Sc4S4TeSe (Imm2)

Sc4S4TeSe was modelled from Al2S2Se (I41md; itself a constructed crystal) by replacing 50% of the Se by Te in an ordered pattern, then replacing Al by Sc.

How was it computed?
Structure relaxed by r2SCAN in our DFT code. Also run on that structure: the hybrid HSE06 (our DFT code).

Computing times, on virtual CPUs of a shared AMD EPYC server
Method | k-points | One run
r2SCAN (our DFT code) | 5×5×5 | 81 s on 1 CPU
r2SCAN+D3(BJ) (our DFT code) | 5×5×5 | 60 s on 1 CPU
mTASK (VASP) | 5×5×5 | not given
HISS (our DFT code) | 3×3×3 | 43 s on 2 CPUs
HSE06 (our DFT code) | 3×3×3 | 39 s on 2 CPUs
One run is the wall time to compute the 10-atom cell from scratch, at fixed geometry with those k-points, plus any analysis of its bands, orbitals and charges, which differs between methods.

A machine-learned potential finds that this structure, once disturbed, distorts and gains at least 186 meV per atom. Spin-orbit coupling is left out of the properties listed below, though the crystal holds Te. The formation energy's elemental references include the S8 molecule.

Where are the atoms?
The crystal is orthorhombic (Imm2). Its primitive cell in JSON:
{"lattice_angstrom": [[-3.7286, 3.6733, 5.8309], [3.7286, -3.6733, 5.8309], [3.7286, 3.6733, -5.8309]], "species": ["Sc", "Sc", "Sc", "Sc", "S", "S", "S", "S", "Te", "Se"], "fractional": [[0.2348, 0.0049, 0.2299], [0.7551, 0.0306, 0.2755], [0.775, 0.0049, 0.7701], [0.7551, 0.4796, 0.7245], [0.4769, 0.2166, 0.2603], [0.9646, 0.2003, 0.2357], [0.9563, 0.2166, 0.7397], [0.9646, 0.7288, 0.7643], [0.5988, 0.5988, 0.0], [0.3732, 0.8732, 0.5]]}

What does the calculation predict?
Band gap (eV): r2SCAN gives 1.96, HSE06 gives 2.53
Formation energy (eV/atom): r2SCAN gives −1.711
Volume per atom (Å³): r2SCAN gives 31.95

In r2SCAN the gap is indirect; the valence edge is mainly Te p; the conduction edge is mainly Sc d. PBEsol in our DFT code disagrees on the volume per atom, giving 29.19 Å³.

What is known of its stability?
At 0 K, r2SCAN finds it unstable, with imaginary vibration at the zone centre (down to 33i cm⁻¹).